Relaxed structures: Cr3Al2B2

In Cr3Al2B2, every B atom was replaced by C or Ga. Each began in the structure of Cr3Al2B2, and the atoms and the lattice relaxed within its symmetry.

Cr3Al2B2 (Cmmm), spin-polarized, not the ground state, relaxed in PBEsol (VASP):
{"group": "Cmmm", "cell": {"a": 2.909, "b": 17.209, "c": 2.912}, "sites": [["Al", "4j", 0, 0.4103, 0.5], ["B", "4j", 0, 0.2783, 0.5], ["Cr", "2a", 0, 0, 0], ["Cr", "4i", 0, 0.1851, 0]]}

Cr3Al2C2 (Cmmm), held on the lattice of Cr3Al2B2, spin-polarized, relaxed in PBEsol (VASP):
{"group": "Cmmm", "cell": {"a": 2.909, "b": 17.209, "c": 2.912}, "sites": [["Al", "4j", 0, 0.4111, 0.5], ["C", "4j", 0, 0.2794, 0.5], ["Cr", "2a", 0, 0, 0], ["Cr", "4i", 0, 0.191, 0]]}
